Relaxed point defects in TaGe (P213)

Each is one defect in a periodic cell, named by the atoms that it adds and removes. Nearby atoms may have rearranged, and its site needn't be the most stable one. Unless it was free, the lattice is the bulk crystal's, which may come from another functional.

One Ge vacancy (Ge31Ta32), relaxed in r2SCAN:
63
Lattice="10.2172 0 0 0 10.2172 0 0 0 10.2172" pbc="T T T"
Ge 3.03 4.544 0.506
Ge 8.158 4.607 0.495
Ge 8.161 9.729 0.493
Ge 3.033 9.8 0.55
Ta 0.565 0.565 0.565
Ta 5.658 0.575 0.566
Ta 0.566 5.658 0.575
Ta 5.67 5.664 0.57
Ta 4.526 3.095 2.03
Ta 9.635 3.084 1.988
Ta 4.541 8.222 1.988
Ta 9.638 8.219 1.993
Ge 7.162 2.059 2.063
Ge 2.063 7.162 2.059
Ge 7.168 7.165 2.059
Ge 4.544 0.506 3.03
Ge 9.8 0.55 3.033
Ta 2.03 4.526 3.095
Ta 7.102 4.538 3.121
Ge 4.629 5.601 3.055
Ge 9.742 5.594 3.055
Ta 1.988 9.635 3.084
Ta 7.093 9.676 3.113
Ta 3.095 2.03 4.526
Ta 8.222 1.988 4.541
Ge 0.506 3.03 4.544
Ta 3.121 7.102 4.538
Ta 8.238 7.095 4.538
Ge 5.601 3.055 4.629
Ge 0.495 8.158 4.607
Ge 5.611 8.162 4.611
Ge 3.055 4.629 5.601
Ge 8.162 4.611 5.611
Ge 3.055 9.742 5.594
Ge 8.161 9.722 5.596
Ta 0.575 0.566 5.658
Ta 5.664 0.57 5.67
Ta 0.57 5.67 5.664
Ta 5.677 5.677 5.677
Ta 4.538 3.121 7.102
Ta 9.676 3.113 7.093
Ta 4.538 8.238 7.095
Ta 9.656 8.225 7.096
Ge 2.059 2.063 7.162
Ge 7.165 2.059 7.168
Ge 2.059 7.168 7.165
Ge 7.168 7.168 7.168
Ge 4.607 0.495 8.158
Ge 9.729 0.493 8.161
Ta 1.988 4.541 8.222
Ta 7.095 4.538 8.238
Ge 4.611 5.611 8.162
Ge 9.722 5.596 8.161
Ta 1.993 9.638 8.219
Ta 7.096 9.656 8.225
Ta 3.084 1.988 9.635
Ta 8.219 1.993 9.638
Ge 5.594 3.055 9.742
Ta 3.113 7.093 9.676
Ta 8.225 7.096 9.656
Ge 0.493 8.161 9.729
Ge 5.596 8.161 9.722
Ge 0.55 3.033 9.8
